Relaxed structures from a DFT study of interstitial O at the 90° Shockley partial in Ge (Fd-3m)

They can include metastable forms and reference structures, such as a clean host or a free molecule. Learned potentials proposed many of the starting structures, and made any amorphous part.

The defect in the dipole's cell (Ge576O), relaxed in r2SCAN:
577
Lattice="19.6782 -19.7375 0.0104 21.9969 19.7375 -0.0297 0 0 16.0607" pbc="T T T"
Ge 20.51 -16.861 0.016
Ge 22.789 -16.02 0.013
Ge 15.733 -13.574 0.018
Ge 22.695 -13.564 0.01
Ge 18.051 -12.744 0.016
Ge 24.972 -12.698 0.007
Ge 10.998 -10.282 0.009
Ge 18.018 -10.277 0.011
Ge 24.942 -10.257 0.004
Ge 20.34 -9.456 0.008
Ge 20.37 -6.993 0.008
Ge 27.257 -7.004 -0.005
Ge 15.73 -6.164 0.003
Ge 22.694 -6.168 0.004
Ge 29.561 -6.207 0.017
Ge 8.612 -6.144 0.008
Ge 29.581 -3.768 0.021
Ge 36.309 -3.777 -0.001
Ge 15.832 -3.694 0.003
Ge 22.798 -3.706 0.005
Ge 3.844 -2.883 0.014
Ge 18.204 -2.883 0.002
Ge 25.129 -2.883 -0.005
Ge 18.517 -0.43 0.01
Ge 38.326 -0.447 0.006
Ge 20.85 0.415 -0.01
Ge 35.515 2.834 0.018
Ge 7.674 2.915 -0.007
Ge 21.146 2.868 0.002
Ge 14.357 3.02 0.017
Ge 30.602 3.587 0.032
Ge 23.494 3.697 0
Ge 37.828 3.695 0.005
Ge 16.658 3.766 0.004
Ge 30.64 6.091 0.01
Ge 16.718 6.202 0.007
Ge 23.605 6.158 -0.001
Ge 19.022 7.009 0
Ge 25.946 6.97 0.001
Ge 25.981 9.439 -0.003
Ge 12.156 9.459 -0.013
Ge 19.044 9.458 0.004
Ge 14.455 10.258 0.024
Ge 21.354 10.268 -0.01
Ge 28.313 10.258 0.009
Ge 21.326 12.72 -0.018
Ge 28.291 12.736 -0.005
Ge 16.712 13.522 -0.005
Ge 23.629 13.553 -0.015
Ge 23.541 16.011 -0.021
Ge 18.892 16.825 0.002
Ge 31.884 -3.018 0.144
Ge 3.55 -0.417 0.057
Ge 7.956 0.447 0.066
Ge 14.428 12.691 0.058
Ge 13.925 0.642 0.275
Ge 32.37 -0.663 0.607
Ge 11.606 0.649 1.306
Ge 34.599 -0.619 1.669
Ge 11.043 3.002 1.842
Ge 12.197 -6.086 1.943
Ge 12.234 -3.58 1.875
Ge 24.331 0.401 1.937
Ge 39.539 0.415 1.929
Ge 8.715 7.066 1.938
Ge 22.143 19.299 1.949
Ge 17.052 -16.886 2.028
Ge 19.338 -16.023 2.029
Ge 19.234 -13.566 2.02
Ge 26.124 -13.53 1.999
Ge 14.498 -12.803 2.021
Ge 21.536 -12.737 2.016
Ge 14.499 -10.305 2.013
Ge 21.499 -10.28 2.012
Ge 28.374 -10.251 1.983
Ge 16.837 -9.47 2.02
Ge 30.687 -9.496 2.003
Ge 9.833 -9.433 2.024
Ge 23.802 -9.444 2.013
Ge 30.677 -7.078 2.01
Ge 16.872 -6.99 2.023
Ge 23.828 -6.992 2.012
Ge 9.842 -6.925 2.012
Ge 19.216 -6.176 2.018
Ge 26.137 -6.174 2.004
Ge 5.041 -3.692 2.033
Ge 19.323 -3.708 2.021
Ge 26.227 -3.72 2.007
Ge 35.19 -2.969 2.015
Ge 21.67 -2.88 2.01
Ge 28.537 -2.914 2.04
Ge 7.361 -2.828 2.042
Ge 14.678 -2.819 1.988
Ge 21.959 -0.424 1.99
Ge 28.778 -0.448 1.965
Ge 17.489 0.422 2.039
Ge 4.267 2.882 2.014
Ge 17.715 2.88 2.016
Ge 24.651 2.854 1.995
Ge 27.044 3.641 1.989
Ge 34.127 3.596 1.975
Ge 20.036 3.705 2.011
Ge 6.511 3.766 1.98
Ge 13.271 3.899 1.998
Ge 27.122 6.123 1.996
Ge 34.136 6.095 1.976
Ge 20.142 6.163 2.008
Ge 13.298 6.305 2.011
Ge 29.484 6.92 2.037
Ge 15.607 7.038 2.015
Ge 22.463 6.989 2.005
Ge 22.5 9.449 2.005
Ge 29.504 9.425 2.014
Ge 15.61 9.466 2.026
Ge 17.901 10.289 2.012
Ge 24.821 10.274 2.003
Ge 17.868 12.735 2.01
Ge 24.799 12.741 2
Ge 20.171 13.527 1.99
Ge 27.118 13.577 2.003
Ge 20.086 15.967 1.978
Ge 22.359 16.831 1.982
Ge 32.962 -6.278 2.102
Ge 15.177 -0.387 2.085
Ge 4.684 0.431 2.086
Ge 31.69 2.77 2.104
Ge 32.942 -3.855 2.16
Ge 7.096 -0.356 2.195
Ge 31.073 0.356 2.401
O 36.959 -0.011 3.366
Ge 11.742 -0.359 3.608
Ge 35.294 0.453 3.804
Ge 11.132 -2.767 3.91
Ge 38.572 -0.528 3.928
Ge 27.64 0.379 3.943
Ge 9.889 3.856 3.863
Ge 9.874 6.28 3.922
Ge 20.517 -16.861 4.031
Ge 22.794 -16.015 4.032
Ge 15.705 -13.636 4.02
Ge 22.69 -13.565 4.024
Ge 18.028 -12.778 4.022
Ge 24.977 -12.732 4.017
Ge 10.998 -10.296 4.029
Ge 18.009 -10.305 4.021
Ge 24.936 -10.288 4.015
Ge 20.333 -9.475 4.02
Ge 27.228 -9.469 3.998
Ge 13.331 -9.433 4.01
Ge 20.368 -7.01 4.019
Ge 27.229 -7.042 4.01
Ge 13.349 -6.928 3.986
Ge 29.538 -6.308 4.013
Ge 22.688 -6.175 4.018
Ge 8.682 -6.056 4.031
Ge 15.711 -6.135 4.027
Ge 29.56 -3.903 4.025
Ge 15.786 -3.652 4.035
Ge 22.791 -3.717 4.014
Ge 36.348 -3.708 4.036
Ge 8.673 -3.535 4.023
Ge 3.81 -2.893 4.032
Ge 18.18 -2.867 4.03
Ge 25.113 -2.892 4.009
Ge 3.497 -0.428 4.041
Ge 25.331 -0.434 3.987
Ge 1.174 0.415 4.013
Ge 20.867 0.413 4.034
Ge 28.15 2.809 4.038
Ge 14.292 2.908 3.982
Ge 21.159 2.869 4.015
Ge 35.36 2.904 3.986
Ge 7.624 3.015 4.015
Ge 37.761 3.609 3.988
Ge 16.603 3.712 4.019
Ge 23.508 3.694 4.003
Ge 16.696 6.166 4.021
Ge 23.618 6.161 4.007
Ge 32.984 6.936 4.012
Ge 19.005 6.985 4.014
Ge 25.962 6.976 4.002
Ge 12.162 7.077 4.015
Ge 19.035 9.437 4.012
Ge 12.156 9.498 4.022
Ge 26 9.455 4.005
Ge 14.47 10.259 4.041
Ge 21.342 10.261 4.014
Ge 28.338 10.292 4.013
Ge 21.313 12.715 4.011
Ge 28.338 12.789 4.005
Ge 23.614 13.545 4.007
Ge 16.727 13.569 4.022
Ge 23.515 16.002 4.001
Ge 18.981 16.764 4.009
Ge 18.496 -0.413 4.087
Ge 14.035 0.445 4.064
Ge 30.594 3.572 4.149
Ge 30.634 6.079 4.081
Ge 14.459 12.685 4.073
Ge 31.788 -3.003 4.182
Ge 8.058 0.627 4.299
Ge 31.221 -0.65 4.717
Ge 10.365 0.64 5.343
Ge 28.9 -0.649 5.745
Ge 10.923 2.982 5.871
Ge 17.008 -16.877 6.039
Ge 19.314 -16.038 6.032
Ge 19.219 -13.578 6.033
Ge 26.123 -13.513 6.039
Ge 14.545 -12.755 6.026
Ge 21.524 -12.75 6.032
Ge 14.524 -10.274 6.012
Ge 21.487 -10.293 6.03
Ge 28.383 -10.26 6.001
Ge 16.856 -9.456 6.025
Ge 23.791 -9.464 6.022
Ge 30.682 -9.461 6.037
Ge 9.831 -9.44 6.039
Ge 16.887 -6.985 6.022
Ge 23.81 -7.016 6.025
Ge 30.676 -7.041 6.044
Ge 9.841 -6.937 6.035
Ge 19.228 -6.174 6.025
Ge 26.115 -6.21 6.017
Ge 12.191 -6.094 6.01
Ge 26.172 -3.775 6.021
Ge 5.022 -3.715 6.03
Ge 19.337 -3.711 6.024
Ge 12.221 -3.591 5.985
Ge 28.474 -3.027 6.007
Ge 21.682 -2.879 6.023
Ge 35.166 -2.918 6.036
Ge 7.322 -2.825 6.02
Ge 34.832 -0.463 5.999
Ge 21.975 -0.425 6.035
Ge 24.306 0.419 6.016
Ge 39.416 0.411 6.022
Ge 4.273 2.895 6.029
Ge 17.701 2.872 6.029
Ge 24.626 2.871 6.023
Ge 13.232 3.744 5.998
Ge 20.032 3.697 6.02
Ge 26.997 3.684 6.022
Ge 6.522 3.79 6.043
Ge 13.266 6.19 6.006
Ge 20.139 6.159 6.021
Ge 27.103 6.153 6.023
Ge 34.206 6.174 6.03
Ge 8.731 7.045 5.957
Ge 15.572 6.992 6.028
Ge 22.465 6.977 6.017
Ge 15.592 9.433 6.044
Ge 22.499 9.438 6.019
Ge 29.493 9.45 6.03
Ge 17.891 10.256 6.018
Ge 24.821 10.259 6.016
Ge 17.867 12.702 6.014
Ge 24.793 12.726 6.013
Ge 20.164 13.521 6.032
Ge 27.11 13.557 6.013
Ge 20.089 15.966 6.037
Ge 22.357 16.839 6.017
Ge 22.086 19.31 6.005
Ge 32.975 -6.266 6.086
Ge 32.949 -3.845 6.137
Ge 14.632 -2.818 6.068
Ge 6.814 -0.387 6.129
Ge 4.515 0.429 6.072
Ge 17.318 0.427 6.096
Ge 34.265 3.712 6.052
Ge 29.457 6.962 6.054
Ge 14.893 -0.349 6.203
Ge 31.963 2.803 6.151
Ge 32.562 0.385 6.471
Ge 10.235 -0.391 7.621
Ge 27.933 0.34 7.847
Ge 10.854 -2.805 7.917
Ge 36.033 0.398 7.922
Ge 9.89 3.841 7.912
Ge 20.503 -16.862 8.045
Ge 22.784 -16.022 8.043
Ge 15.731 -13.568 8.044
Ge 22.693 -13.564 8.04
Ge 18.051 -12.744 8.043
Ge 24.972 -12.697 8.037
Ge 18.018 -10.276 8.04
Ge 24.944 -10.255 8.033
Ge 13.342 -9.462 8.024
Ge 20.34 -9.456 8.038
Ge 27.246 -9.436 8.008
Ge 13.377 -6.972 8
Ge 20.37 -6.993 8.039
Ge 27.265 -6.996 8.025
Ge 15.73 -6.165 8.032
Ge 22.694 -6.168 8.034
Ge 29.572 -6.194 8.047
Ge 8.612 -6.144 8.041
Ge 36.319 -3.796 8.018
Ge 8.531 -3.668 8.03
Ge 15.832 -3.694 8.033
Ge 22.798 -3.706 8.035
Ge 18.203 -2.883 8.032
Ge 25.129 -2.882 8.026
Ge 38.334 -0.454 8.009
Ge 18.517 -0.43 8.04
Ge 25.509 -0.437 7.957
Ge 20.849 0.416 8.021
Ge 28.194 2.809 7.989
Ge 35.513 2.835 8.031
Ge 7.674 2.915 8.025
Ge 21.146 2.869 8.033
Ge 14.357 3.02 8.047
Ge 23.493 3.697 8.032
Ge 37.823 3.704 8.031
Ge 16.658 3.766 8.034
Ge 30.639 6.091 8.048
Ge 16.718 6.202 8.036
Ge 23.605 6.158 8.031
Ge 9.864 6.263 7.966
Ge 12.162 7.037 8.009
Ge 19.022 7.01 8.029
Ge 25.946 6.97 8.033
Ge 32.982 6.953 8.033
Ge 25.98 9.439 8.03
Ge 12.156 9.458 8.017
Ge 19.043 9.459 8.031
Ge 21.354 10.266 8.031
Ge 28.313 10.258 8.041
Ge 21.324 12.717 8.036
Ge 28.291 12.736 8.027
Ge 16.717 13.507 8.017
Ge 23.625 13.555 8.024
Ge 23.534 16.015 8.025
Ge 18.898 16.817 8.018
Ge 10.999 -10.286 8.053
Ge 29.605 -3.748 8.054
Ge 3.838 -2.883 8.056
Ge 3.519 -0.418 8.121
Ge 1.163 0.412 8.077
Ge 7.957 0.448 8.102
Ge 30.6 3.588 8.078
Ge 14.456 10.255 8.053
Ge 14.43 12.687 8.086
Ge 31.917 -2.99 8.183
Ge 13.926 0.642 8.305
Ge 32.462 -0.649 8.735
Ge 11.608 0.648 9.336
Ge 34.785 -0.621 9.759
Ge 12.236 -3.581 9.904
Ge 11.043 3 9.872
Ge 19.231 -13.565 10.049
Ge 26.123 -13.529 10.029
Ge 21.534 -12.738 10.045
Ge 14.499 -10.303 10.042
Ge 21.499 -10.28 10.042
Ge 28.374 -10.25 10.013
Ge 30.688 -9.495 10.032
Ge 23.802 -9.444 10.043
Ge 30.68 -7.076 10.039
Ge 23.829 -6.992 10.041
Ge 9.843 -6.925 10.044
Ge 19.216 -6.175 10.048
Ge 26.139 -6.173 10.033
Ge 12.199 -6.087 9.973
Ge 26.229 -3.72 10.035
Ge 35.219 -3.012 10.044
Ge 21.669 -2.879 10.039
Ge 14.679 -2.819 10.017
Ge 28.787 -0.452 9.987
Ge 21.96 -0.423 10.021
Ge 24.332 0.401 9.968
Ge 39.364 0.41 10.034
Ge 4.265 2.882 10.045
Ge 17.715 2.88 10.046
Ge 24.649 2.854 10.026
Ge 34.163 3.531 10.035
Ge 27.042 3.641 10.022
Ge 20.035 3.706 10.042
Ge 6.509 3.766 10.011
Ge 13.271 3.898 10.028
Ge 27.122 6.123 10.029
Ge 34.152 6.054 10.025
Ge 20.14 6.164 10.038
Ge 13.297 6.303 10.041
Ge 15.606 7.035 10.045
Ge 22.462 6.986 10.039
Ge 8.714 7.066 9.968
Ge 22.499 9.446 10.041
Ge 29.504 9.425 10.046
Ge 17.9 10.282 10.041
Ge 24.819 10.274 10.035
Ge 17.862 12.726 10.042
Ge 24.798 12.741 10.035
Ge 20.153 13.547 10.035
Ge 27.118 13.577 10.035
Ge 20.052 15.998 10.03
Ge 22.331 16.84 10.025
Ge 22.019 19.302 10.029
Ge 17.042 -16.862 10.057
Ge 19.337 -16.023 10.055
Ge 14.5 -12.801 10.052
Ge 16.838 -9.47 10.05
Ge 9.833 -9.431 10.061
Ge 16.872 -6.989 10.052
Ge 32.968 -6.283 10.133
Ge 5.04 -3.692 10.068
Ge 19.322 -3.707 10.051
Ge 28.541 -2.915 10.07
Ge 7.36 -2.827 10.075
Ge 15.179 -0.388 10.114
Ge 4.682 0.432 10.126
Ge 17.491 0.422 10.069
Ge 31.699 2.76 10.146
Ge 29.482 6.921 10.071
Ge 15.609 9.462 10.056
Ge 32.955 -3.86 10.191
Ge 7.096 -0.355 10.229
Ge 31.074 0.354 10.448
Ge 11.749 -0.36 11.637
Ge 11.135 -2.768 11.94
Ge 35.76 0.353 11.871
Ge 9.889 3.855 11.892
Ge 24.975 -12.732 12.047
Ge 24.935 -10.289 12.045
Ge 20.34 -9.466 12.05
Ge 27.228 -9.469 12.028
Ge 13.333 -9.434 12.041
Ge 20.372 -7.004 12.049
Ge 27.229 -7.042 12.039
Ge 13.35 -6.928 12.017
Ge 29.539 -6.31 12.042
Ge 22.691 -6.171 12.047
Ge 22.793 -3.714 12.042
Ge 25.114 -2.89 12.037
Ge 25.339 -0.433 12.016
Ge 38.178 -0.443 11.987
Ge 1.142 0.415 12.043
Ge 27.652 0.377 11.971
Ge 35.482 2.824 12.015
Ge 14.293 2.907 12.012
Ge 21.157 2.869 12.045
Ge 7.625 3.014 12.044
Ge 16.604 3.712 12.049
Ge 23.507 3.691 12.034
Ge 37.807 3.678 12.026
Ge 23.617 6.157 12.038
Ge 9.872 6.278 11.951
Ge 32.992 6.925 12.043
Ge 19.004 6.986 12.046
Ge 25.96 6.975 12.032
Ge 12.159 7.073 12.045
Ge 19.032 9.438 12.046
Ge 26 9.454 12.034
Ge 21.338 10.266 12.045
Ge 28.337 10.292 12.043
Ge 21.304 12.723 12.044
Ge 28.341 12.788 12.035
Ge 23.608 13.549 12.038
Ge 23.504 16.006 12.033
Ge 18.9 16.842 12.038
Ge 20.511 -16.859 12.063
Ge 22.79 -16.016 12.062
Ge 15.725 -13.59 12.054
Ge 22.688 -13.565 12.054
Ge 18.045 -12.757 12.055
Ge 11.003 -10.303 12.059
Ge 18.018 -10.29 12.052
Ge 8.683 -6.053 12.06
Ge 15.712 -6.135 12.058
Ge 29.564 -3.905 12.054
Ge 36.327 -3.765 12.083
Ge 15.787 -3.652 12.065
Ge 8.676 -3.535 12.052
Ge 3.802 -2.892 12.062
Ge 18.18 -2.867 12.06
Ge 3.476 -0.428 12.067
Ge 18.497 -0.413 12.117
Ge 14.04 0.444 12.093
Ge 20.867 0.414 12.064
Ge 28.154 2.809 12.068
Ge 30.637 6.08 12.11
Ge 16.695 6.166 12.052
Ge 12.15 9.491 12.052
Ge 14.464 10.244 12.072
Ge 14.446 12.665 12.107
Ge 16.714 13.529 12.06
Ge 31.793 -3.007 12.208
Ge 30.598 3.576 12.179
Ge 8.074 0.629 12.323
Ge 31.221 -0.655 12.731
Ge 10.375 0.642 13.371
Ge 28.908 -0.653 13.779
Ge 10.925 2.985 13.901
Ge 14.524 -10.27 14.046
Ge 28.382 -10.26 14.031
Ge 26.114 -6.211 14.047
Ge 12.192 -6.094 14.041
Ge 26.17 -3.774 14.048
Ge 12.223 -3.591 14.016
Ge 28.471 -3.031 14.033
Ge 7.325 -2.826 14.045
Ge 34.895 -0.436 14.007
Ge 24.31 0.417 14.045
Ge 39.331 0.394 14.01
Ge 13.234 3.745 14.029
Ge 26.996 3.683 14.049
Ge 34.223 6.143 14.046
Ge 13.266 6.19 14.037
Ge 8.731 7.046 13.987
Ge 22.465 6.975 14.045
Ge 22.5 9.435 14.044
Ge 24.821 10.258 14.043
Ge 24.795 12.724 14.037
Ge 20.147 13.552 14.049
Ge 27.111 13.556 14.039
Ge 22.34 16.845 14.044
Ge 22.035 19.311 14.019
Ge 17.013 -16.877 14.071
Ge 19.317 -16.039 14.069
Ge 19.22 -13.578 14.067
Ge 26.123 -13.512 14.069
Ge 21.524 -12.75 14.064
Ge 14.55 -12.75 14.062
Ge 21.488 -10.292 14.061
Ge 16.857 -9.453 14.057
Ge 23.791 -9.464 14.053
Ge 30.681 -9.462 14.068
Ge 9.831 -9.436 14.063
Ge 16.888 -6.983 14.054
Ge 23.81 -7.016 14.055
Ge 30.674 -7.042 14.075
Ge 9.842 -6.934 14.062
Ge 32.974 -6.266 14.117
Ge 19.229 -6.172 14.055
Ge 5.025 -3.717 14.053
Ge 19.338 -3.71 14.054
Ge 21.684 -2.878 14.053
Ge 35.164 -2.909 14.07
Ge 14.633 -2.817 14.099
Ge 6.828 -0.387 14.143
Ge 21.977 -0.425 14.065
Ge 4.534 0.433 14.078
Ge 17.318 0.427 14.127
Ge 4.274 2.897 14.056
Ge 17.701 2.872 14.06
Ge 24.626 2.869 14.052
Ge 20.032 3.697 14.051
Ge 34.307 3.666 14.061
Ge 6.523 3.792 14.072
Ge 20.138 6.159 14.052
Ge 27.103 6.152 14.051
Ge 15.572 6.992 14.06
Ge 29.456 6.963 14.081
Ge 15.591 9.432 14.077
Ge 29.494 9.451 14.059
Ge 17.891 10.255 14.055
Ge 17.863 12.7 14.056
Ge 20.056 16.01 14.052
Ge 32.948 -3.845 14.168
Ge 14.893 -0.349 14.235
Ge 31.979 2.805 14.165
Ge 32.595 0.391 14.427
Ge 10.236 -0.389 15.648
Ge 10.854 -2.803 15.946
Ge 27.934 0.34 15.879
Ge 9.89 3.841 15.942
Ge 27.242 -9.441 16.039
Ge 13.377 -6.97 16.032
Ge 25.51 -0.438 15.988
Ge 1.207 0.418 16.049
Ge 36.008 0.391 16.015
Ge 28.194 2.809 16.013
Ge 9.864 6.263 15.996
Ge 12.163 7.038 16.04
Ge 32.981 6.958 16.036
Ge 13.342 -9.459 16.056
Ge 8.532 -3.668 16.057
